Relaxed structures: amorphous Ge34As28Se38

A learned potential made each cell by melting and quenching, and DFT then relaxed it at 0 K.

A cell of the glass, with its volume free (28 As, 34 Ge and 38 Se atoms), relaxed in r2SCAN+rVV10:
100
Lattice="13.9988 0 0 0 13.9988 0 0 0 13.9988" pbc="T T T"
As 9.651 7.996 0.011
As 12.097 8.354 0.076
Se 8.937 2.287 0.437
Ge 4.089 9.303 0.733
Se 5.492 2.224 0.996
Se 1.239 10.807 0.988
Se 9.469 12.003 1.147
Ge 11.709 12.65 1.228
Ge 1.218 6.314 1.286
Se 6.533 9.207 1.266
Ge 4.431 0.154 1.408
Se 0.989 3.954 1.644
Se 3.618 6.857 1.618
Se 12.283 0.866 1.941
Se 9.455 6.759 2.03
Ge 6.984 6.822 2.208
Ge 13.305 11.128 2.306
As 12.006 9.047 2.476
Ge 10.119 1.661 2.579
Se 2.441 0.591 2.765
Ge 2.783 10.215 2.813
Se 5.544 12.692 2.877
Ge 0.007 7.668 3.056
Ge 3.267 12.459 3.831
Se 10.548 3.629 3.879
Se 3.277 4.375 4.225
As 8.855 0.375 4.272
Se 0.043 12.233 4.303
Se 13.083 5.913 4.38
As 1.729 8.708 4.488
Ge 3.489 2.115 4.639
Se 10.633 12.857 4.651
Se 5.779 1.811 4.843
Se 7.79 10.335 4.843
Ge 5.653 4.324 5.24
As 11.763 9.652 5.488
Ge 0.149 10.224 5.613
Ge 10.014 2.126 5.68
As 5.86 7.471 5.733
As 13.93 1.148 5.766
Ge 12.067 7.288 6.039
Se 3.281 12.749 6.212
Se 9.783 6.659 6.259
Ge 9.107 11.801 6.261
Ge 2.268 0.908 6.403
Ge 4.027 9.197 6.407
Ge 7.408 9.016 6.763
As 7.037 13.24 6.849
Se 8.243 3.214 7.021
As 13.455 3.253 6.964
As 12.759 13.678 7.392
As 11.515 1.873 7.718
Se 4.856 4.209 7.672
As 10.904 10.316 7.704
Se 0.899 10.615 7.821
Ge 5.2 6.511 7.875
Se 13.229 6.97 8.075
As 9.4 8.254 8.055
Ge 7.728 1.144 8.157
Se 3.265 7.823 8.282
Se 5.955 10.113 8.38
As 2.807 1.832 8.599
Ge 13.04 9.315 8.745
As 7.464 11.922 8.944
Ge 0.617 2.803 9.115
Ge 7.908 4.648 9.38
Se 9.514 0.386 9.614
As 10.515 4.298 9.604
Se 6.936 6.834 9.555
As 5.854 1.646 9.664
As 13.783 13.315 9.723
Se 1.016 5.051 9.834
Se 3.794 12.116 9.796
Ge 2.23 13.892 9.962
Ge 5.865 13.244 10.363
As 13.266 1.47 10.778
Ge 9.529 2.433 10.901
Se 13.844 9.537 11.013
As 7.124 2.952 11.305
As 11.665 5.536 11.424
Se 9.811 10.287 11.365
Se 4.461 8.19 12.037
As 2.872 1.012 12.101
Ge 1.499 4.799 12.111
Se 9.545 6.388 12.153
Ge 11.946 10.107 12.342
Se 3.793 4.253 12.421
Ge 9.574 12.492 12.621
Ge 6.935 8.38 12.845
Se 12.209 12.517 12.823
As 6.197 12.922 12.805
As 0.532 0.989 12.889
As 10.838 1.87 12.911
Se 0.881 6.911 13.018
Ge 6.875 1.32 13.276
Ge 4.486 6.272 13.368
As 3.774 12.985 13.359
Ge 0.15 3.34 13.486
As 11.798 4.065 13.458
Se 6.778 5.872 13.755

A cell of the glass, with its volume free (28 As, 34 Ge and 38 Se atoms), relaxed in r2SCAN+rVV10:
100
Lattice="13.853 0 0 0 13.853 0 0 0 13.853" pbc="T T T"
As 4.869 2.774 0.002
As 6.576 0.844 0.337
As 3.74 10.135 0.328
Se 10.014 0.76 0.424
Ge 9.37 6.133 0.744
Ge 12.318 0.49 0.801
Se 8.081 4.084 0.93
Ge 0.454 11.024 1.014
Se 6.588 11.064 1.004
Ge 3.695 12.607 0.951
Se 2.833 2.33 1.267
Se 11.61 5.688 1.315
Ge 8.817 10.576 1.647
Se 8.187 8.062 1.732
As 2.936 6.317 1.849
Se 12.193 12.059 1.792
Se 13.336 2.245 1.98
Ge 5.884 3.886 2.014
As 5.841 13.107 2.093
Ge 2.829 8.741 2.192
Se 0.464 8.966 2.253
Se 1.75 12.618 2.292
Ge 9.319 2.078 2.507
Ge 11.371 3.589 2.568
As 5.147 6.033 2.989
Se 6.248 2.128 3.617
Se 4.049 9.687 3.983
Se 9.001 10.961 3.981
Ge 9.145 8.527 4.07
As 11.388 7.799 4.31
Se 10.362 0.863 4.681
Se 12.276 4.248 4.699
As 8.438 5.339 4.728
Se 2.27 3.839 4.84
Se 3.578 13.541 4.933
Se 0.148 0.926 5.003
Ge 4.351 4.991 5.143
As 7.261 7.448 5.194
Ge 12.107 12.94 5.177
Se 0.274 10.717 5.263
Ge 2.363 9.452 5.635
Ge 5.848 3.135 5.732
Se 1.476 7.263 5.685
Ge 10.726 5.952 5.93
Ge 11.685 9.651 6.038
Ge 11.975 2.15 6.159
Ge 1.693 13.615 6.441
Ge 4.76 0.987 6.556
As 7.823 4.11 6.806
As 4.521 6.539 7.08
Ge 1.975 3.62 7.183
Se 6.012 12.98 7.409
As 8.194 7.593 7.451
Se 3.482 10.223 7.55
Ge 0.385 11.733 7.527
As 9.181 1.287 7.682
Se 12.209 12.992 7.724
As 7.252 9.899 7.835
Ge 0.687 7.815 7.927
Se 12.179 8.111 7.93
Se 2.78 1.368 8.018
As 13.628 4.132 8.152
As 6.645 5.823 8.235
As 9.586 10.556 8.452
As 3.449 4.934 8.613
Ge 7.597 0.112 8.921
Ge 1.54 9.963 9.014
Se 10.256 4.888 9.07
As 1.211 5.84 9.358
Ge 9.612 2.632 9.607
Ge 0.052 2.273 9.903
As 6.165 10.367 10.073
As 9.383 8.734 10.171
As 9.003 12.175 10.241
As 6.181 1.368 10.484
As 11.55 1.663 10.684
Se 5.027 8.325 10.705
Se 12.706 10.842 10.783
Se 2.535 11.689 11.074
Se 7.791 2.952 11.208
Se 12.695 6.829 11.222
Ge 10.898 5.291 11.323
Ge 11.491 8.907 11.429
Se 3.1 1.543 11.5
As 8.105 10.29 11.609
Ge 11.224 12.684 11.655
Se 0.293 3.86 12.095
Se 3.964 4.994 12.053
As 6.254 13.339 12.138
Se 8.973 6.406 12.269
Se 1.605 7.892 12.311
Ge 3.801 13.289 12.407
As 11.756 3.237 12.556
Ge 1.756 10.209 12.789
Se 0.021 0.063 12.891
As 5.366 8.517 13.039
Ge 1.468 1.988 13.166
Ge 3.567 6.806 13.343
Se 11.52 8.952 13.818
Ge 10.596 11.161 13.832

A cell of the glass, with its volume free (28 As, 34 Ge and 38 Se atoms), relaxed in r2SCAN+rVV10:
100
Lattice="13.8573 0 0 0 13.8573 0 0 0 13.8573" pbc="T T T"
Ge 2.598 0.145 0.006
As 5.815 3.718 -0.001
Ge 4.891 11.504 0.148
Se 1.766 11.777 0.18
Se 7.562 11.949 0.346
Se 11.167 12.446 0.272
As 3.606 4.684 0.425
Se 4.854 0.115 0.602
Se 1.292 1.72 1.244
Ge 9.488 2.645 1.241
As 6.247 7.558 1.384
Se 11.709 7.901 1.521
Ge 6.796 5.128 1.747
As 1.975 7.258 1.811
As 8.492 8.567 1.836
Se 9.192 4.959 1.893
As 13.292 9.743 1.857
Se 11.571 1.894 2.091
As 3.042 3.078 2.237
Se 8.032 1.193 2.432
Se 4.296 10.687 2.494
Ge 8.146 10.963 2.527
Ge 10.48 11.982 2.538
Ge 4.109 8.342 2.563
Se 13.283 4.797 3.008
Ge 1.784 5.08 3.092
Ge 10.163 0.456 3.378
Ge 12.701 7.043 3.543
As 0.811 8.551 3.616
Se 12.333 10.985 3.669
Se 5.779 4.48 3.766
Se 5.353 13.416 4.006
Ge 6.55 11.4 4.436
Ge 7.933 3.657 4.76
As 7.874 7.949 4.793
Se 13.51 0.502 4.852
Se 4.067 7.974 4.896
Se 2.511 5.112 5.344
Se 2.127 11.519 5.271
Ge 5.955 9.241 5.476
Ge 9.707 9.554 5.643
Se 9.975 0.986 5.672
Se 3.046 1.716 5.715
As 12.311 3.614 5.727
As 11.528 7.261 5.735
Ge 1.618 13.651 6.002
Ge 5.099 0.635 6.091
Se 8.245 11.965 6.063
Ge 7.743 5.911 6.238
Ge 0.449 4.895 6.493
Se 6.832 2.226 6.641
Ge 12.168 1.286 6.679
As 10.838 5.145 6.939
As 13.674 7.258 7.049
Se 5.462 5.744 7.301
Se 11.774 11.435 7.34
Ge 0.937 10.946 7.577
As 5.542 9.568 7.863
Se 4.969 12.999 7.939
As 9.11 9.416 8.097
Ge 7.233 11.438 8.298
Se 1.153 13.338 8.283
Se 1.317 3.703 8.384
As 8.569 7.066 8.37
Ge 5.994 3.491 8.728
Ge 11.679 13.487 8.668
As 12.135 6.361 8.772
Ge 3.125 10.072 8.754
As 6.137 7.409 8.945
Se 2.451 7.726 8.866
Se 9.351 0.322 9.031
As 11.37 9.741 9.034
Se 8.372 3.745 9.286
Ge 4.458 1.065 9.612
Ge 13.369 4.419 9.724
Se 11.636 2.778 9.875
Ge 7.949 12.771 10.503
Ge 8.311 5.815 10.562
As 0.058 10.795 10.563
As 3.805 5.01 10.736
As 10.509 11.362 10.831
Se 6.405 0.891 10.937
As 12.549 12.757 10.931
As 4.152 10.677 10.987
Ge 2.637 7.162 11.152
Se 2.192 0.326 11.486
Ge 1.975 11.76 11.603
Se 7.575 8.805 11.691
As 6.001 5.278 11.939
Se 10.347 5.93 11.917
Ge 10.943 3.659 11.98
Ge 0.456 4.624 11.992
As 2.681 3.521 12.324
Se 0.548 6.976 12.295
As 3.65 8.867 12.566
Se 9.179 2.275 12.774
Ge 5.789 7.638 12.8
As 11.034 10.279 13.018
Se 12.813 3.498 13.425
Ge 8.637 9.842 13.542

A cell of the glass, with its volume free (28 As, 34 Ge and 38 Se atoms), relaxed in r2SCAN+rVV10:
100
Lattice="13.8582 0 0 0 13.8582 0 0 0 13.8582" pbc="T T T"
Ge 3.023 0.965 0.124
Se 2.95 12.466 0.418
Ge 10.076 7.633 0.578
Se 0.047 3.334 0.766
As 11.409 5.655 1.183
Ge 4.289 5.045 1.527
As 6.572 1.334 1.607
Ge 12.895 1.432 1.667
Se 0.226 10.459 1.895
Se 10.582 1.695 2.171
Se 2.827 1.939 2.249
As 8.397 4.456 2.171
As 13.295 6.877 2.298
Ge 1.19 4.905 2.384
Se 8.82 8.56 2.426
As 4.238 11.995 2.406
As 6.152 3.555 2.543
Ge 11.77 11.081 2.494
Se 5.407 7.007 2.564
Ge 4.64 0.524 2.903
Ge 7.673 6.578 3.17
Se 8.548 12.5 3.176
Se 0.203 0.265 3.332
Se 2.468 7.968 3.655
Ge 10.367 0.055 3.867
Ge 1.311 10.032 3.917
As 11.313 9.151 4.159
As 12.436 12.701 4.342
As 2.694 12.015 4.429
As 6.307 10.037 4.517
Se 0.397 3.951 4.565
Ge 13.064 5.989 4.61
Se 10.75 5.372 4.98
Se 4.901 1.071 5.15
Ge 5.667 3.466 5.071
As 7.91 11.758 5.382
As 7.311 6.075 5.606
As 13.345 9.457 5.58
Ge 9.903 10.343 5.797
As 4.549 11.207 5.877
Se 9.763 0.831 6.031
Ge 2.433 7.276 5.976
Ge 7.974 2.525 6.105
Ge 3.49 4.832 6.062
Ge 6.851 8.411 6.343
As 13.854 7.286 6.556
Ge 11.654 2.852 6.894
Ge 9.512 5.938 7
Ge 3.48 9.336 7.058
Se 11.101 11.81 7.254
As 1.08 12.191 7.26
Se 8.941 8.873 7.432
Se 1.869 3.7 7.541
As 13.105 10.622 7.78
Se 9.298 3.528 7.948
Se 5.249 4.783 7.915
As 6.744 1.244 7.984
Se 5.413 8.525 8.229
As 4.473 0.211 8.28
Se 12.341 0.926 8.623
Ge 1.004 0.494 8.749
Se 12.704 4.664 8.743
Se 2.386 10.742 8.711
As 8.091 13.254 8.925
As 5.845 12.112 9.105
Ge 3.542 3.742 9.195
Ge 10.814 6.056 9.266
Se 1.97 7.346 9.672
Se 11.698 8.227 9.778
As 6.6 2.463 10.131
As 4.244 1.676 10.304
Ge 12.217 2.745 10.4
Se 8.516 10.015 10.75
Ge 3.144 5.627 10.828
Se 11.854 11.89 10.817
Se 0.794 2.966 10.941
Se 1.4 13.055 10.982
As 7.679 0.465 11.203
Se 5.265 6.705 11.511
As 5.703 12.831 11.489
Ge 10.073 5.514 11.615
Ge 4.531 9.222 11.839
Ge 1.202 7.787 11.911
Ge 12.572 7.79 11.991
Ge 10.312 10.719 12.153
Ge 1.074 1.152 12.389
Se 9.164 3.414 12.373
Ge 7.209 11.139 12.438
Ge 13.616 11.804 12.54
As 8.457 7.116 12.647
As 12.274 5.448 12.705
Se 1.971 5.724 12.927
Se 5.515 4.704 12.965
Se 2.429 9.409 13.075
Se 12.796 0.388 13.282
Se 5.337 1.629 13.416
Ge 7.875 4.97 13.659
As 11.675 9.348 13.659
Se 9.04 12.077 13.66
Se 5.953 9.672 13.792

A cell of the glass, with its volume free (28 As, 34 Ge and 38 Se atoms), relaxed in r2SCAN+rVV10:
100
Lattice="13.9711 0 0 0 13.9711 0 0 0 13.9711" pbc="T T T"
As 3.298 3.887 0.578
As 3.774 8.22 0.627
As 2.763 10.408 0.61
Se 12.126 12.875 0.615
As 5.016 13.848 0.733
Ge 2.993 1.392 0.909
Ge 7.559 2.278 0.878
Se 7.463 11.399 0.94
Ge 9.298 9.88 1.132
Ge 1.729 6.912 1.185
Se 13.481 4.015 1.392
Se 8.292 7.764 1.538
Se 9.94 1.638 1.802
Se 13.889 8.159 2.15
As 4.247 11.969 2.116
Se 7.27 4.302 2.302
As 1.683 4.661 2.303
As 6.029 1.139 2.629
Ge 1.425 9.933 2.633
Se 11.128 10.3 2.598
As 9.605 13.373 2.785
Ge 4.571 8.409 3.025
Se 2.087 1.304 3.125
Ge 6.525 11.59 3.155
Se 0.443 12.004 3.251
Se 4.551 5.984 3.399
Ge 2.559 13.019 3.633
As 9.12 4.528 3.851
Ge 8.133 8.227 3.877
As 7.438 13.7 4.113
Se 2.755 9.248 4.431
Se 11.353 13.568 4.383
Ge 10.114 9.449 4.568
As 6.238 9.626 4.636
As 13.338 2.578 4.882
Se 11.992 6.094 4.899
As 4.112 2.485 5.293
As 8.21 6.294 5.324
Ge 5.804 5.813 5.399
Ge 11.107 1.711 5.595
Ge 8.677 2.652 5.618
Se 13.463 9.753 5.937
Se 3.084 12.739 5.933
Ge 11.677 8.194 5.956
As 9.386 11.273 6.026
Ge 13.342 4.62 6.181
Se 1.657 5.379 6.195
As 4.801 0.385 6.443
As 5.975 3.593 6.403
As 0.633 1.427 6.63
Se 4.769 7.487 6.803
As 7.639 9.739 6.804
Ge 2.354 3.151 6.859
Se 9.214 4.224 7.537
As 11.684 0.528 7.691
Ge 1.643 8.196 7.757
Se 10.567 8.069 8.027
Ge 13.157 11.136 7.991
Ge 10.657 10.522 8.051
Se 3.425 10.207 8.326
As 6.965 11.478 8.381
Se 12.853 4.297 8.499
As 9.452 0.668 8.617
As 13.399 1.982 8.723
Ge 5.231 4.097 8.675
Ge 4.02 0.85 8.838
Ge 4.61 6.479 8.954
As 3.055 3.074 9.185
Se 13.672 8.942 9.364
Ge 9.1 2.927 9.518
As 2.207 6.453 9.556
Ge 5.466 10.008 9.683
Se 2.088 13.614 9.741
As 8.894 10.844 9.838
Se 5.922 0.67 10.303
Ge 6.711 2.956 10.269
Ge 2.757 11.429 10.308
Se 5.987 7.801 10.398
Ge 9.795 13.072 10.452
Se 12.153 12.552 10.749
Ge 1.044 9.763 11.127
Ge 10.206 4.481 11.201
Se 9.025 6.625 11.198
Se 12.349 5.502 11.422
Se 2.522 7.771 11.631
Se 4.729 11.232 11.626
Se 12.113 2.105 12.245
Se 5.988 3.992 12.28
As 2.019 4.185 12.443
Se 8.887 0.082 12.468
Se 9.997 9.96 12.812
Ge 11.941 11.361 12.777
As 0.867 6.351 12.882
Ge 10.862 6.64 13.106
Ge 7.534 5.73 13.175
Se 13.792 9.884 13.166
Ge 0.165 2.821 13.389
Se 1.228 0.681 13.472
Se 9.644 4.315 13.565
Ge 10.843 0.68 13.681

A cell of the glass, with its volume free (28 As, 34 Ge and 38 Se atoms), relaxed in r2SCAN+rVV10:
100
Lattice="13.9322 0 0 0 13.9322 0 0 0 13.9322" pbc="T T T"
As 10.02 5.181 0.009
As 6.245 3.256 0.079
Ge 11.786 1.65 0.206
Ge 0.743 10.393 0.186
Se 7.876 0.093 0.301
Ge 7.577 5.297 0.425
Se 2.957 11.14 0.518
As 0.067 2.795 0.597
As 6.46 9.231 0.666
Ge 2.078 13.304 0.834
Se 0.002 6.587 1.078
Se 3.102 4.305 1.252
Se 3.898 0.645 1.597
As 8.956 11.093 1.856
Ge 11.326 12.003 1.99
Se 10.754 2.312 2.288
Se 13.82 9.76 2.325
Se 0.335 13.638 2.421
Ge 1.92 5.886 2.534
Ge 12.732 3.674 2.59
Se 3.175 7.926 2.589
Ge 11.896 6.099 2.663
Se 7.233 5.85 2.841
Ge 7.337 8.318 2.826
Se 9.63 8.971 2.83
Se 6.147 12.521 3.627
Ge 0.673 11.649 3.677
Ge 4.023 13.535 3.762
Ge 10.433 13.267 4.03
Se 2.993 11.408 4.218
Se 8.792 1.118 4.379
Se 0.16 2.893 4.407
Ge 9.405 5.596 4.398
Ge 1.103 5.045 4.749
Ge 4.18 7.433 4.725
As 5.968 9.148 4.753
Se 4.695 5.139 4.864
As 13.123 6.581 4.919
Se 3.819 1.397 5.294
Ge 7.567 13.284 5.347
As 0.711 8.58 5.36
Se 9.216 11.615 5.44
Se 12.111 0.005 5.623
Se 9.44 7.711 5.833
Ge 13.538 12.044 5.912
Se 8.313 4.041 6.138
Ge 10.663 3.015 6.161
Ge 2.808 5.195 6.558
Ge 11.992 5.256 6.719
As 2.651 7.775 6.664
Ge 7.26 8.401 6.72
As 13.502 9.866 7.126
As 4.353 13.918 7.189
Se 6.777 0.137 7.408
Se 1.14 13.043 7.448
Ge 1.844 10.742 7.894
Se 6.274 6.618 7.987
Ge 8.315 5.431 8.147
Ge 10.466 6.757 8.05
Ge 13.516 2.182 8.223
Se 13.751 4.719 8.18
As 7.497 10.391 8.198
Se 5.032 10.477 8.19
Se 10.864 2.083 8.543
Se 2.536 3.063 8.779
As 4.603 1.834 8.883
Se 10.302 9.003 9.024
Se 13.878 7.806 9.548
Se 7.885 3.81 9.855
Ge 1.715 9.361 10.324
Ge 10.195 3.522 10.382
Se 11.387 5.621 10.381
As 3.742 7.814 10.43
Ge 12.21 9.202 10.477
Ge 7.235 9.605 10.564
As 4.786 10.081 10.577
Se 12.806 11.515 10.595
As 3.908 0.253 10.665
Se 13.443 1.904 10.731
Se 6.24 13.523 10.833
Ge 1.647 2.895 11.026
As 7.661 7.231 11.209
As 1.246 5.225 11.633
As 8.467 11.27 11.923
As 4.965 3.937 11.969
Ge 9.981 6.786 12.025
As 3.479 1.978 12.42
Ge 7.714 1.845 12.498
Se 1.127 8.483 12.692
Se 11.543 8.517 12.662
Se 1.067 13.833 12.68
As 10.011 2.947 12.837
As 3.603 7.834 12.948
Ge 13.273 12.158 12.923
Ge 3.227 5.364 13.045
As 6.535 12.428 12.954
As 13.391 4.847 13.313
As 6.316 7.16 13.281
As 11.133 13.224 13.673
As 8.775 9.699 13.796
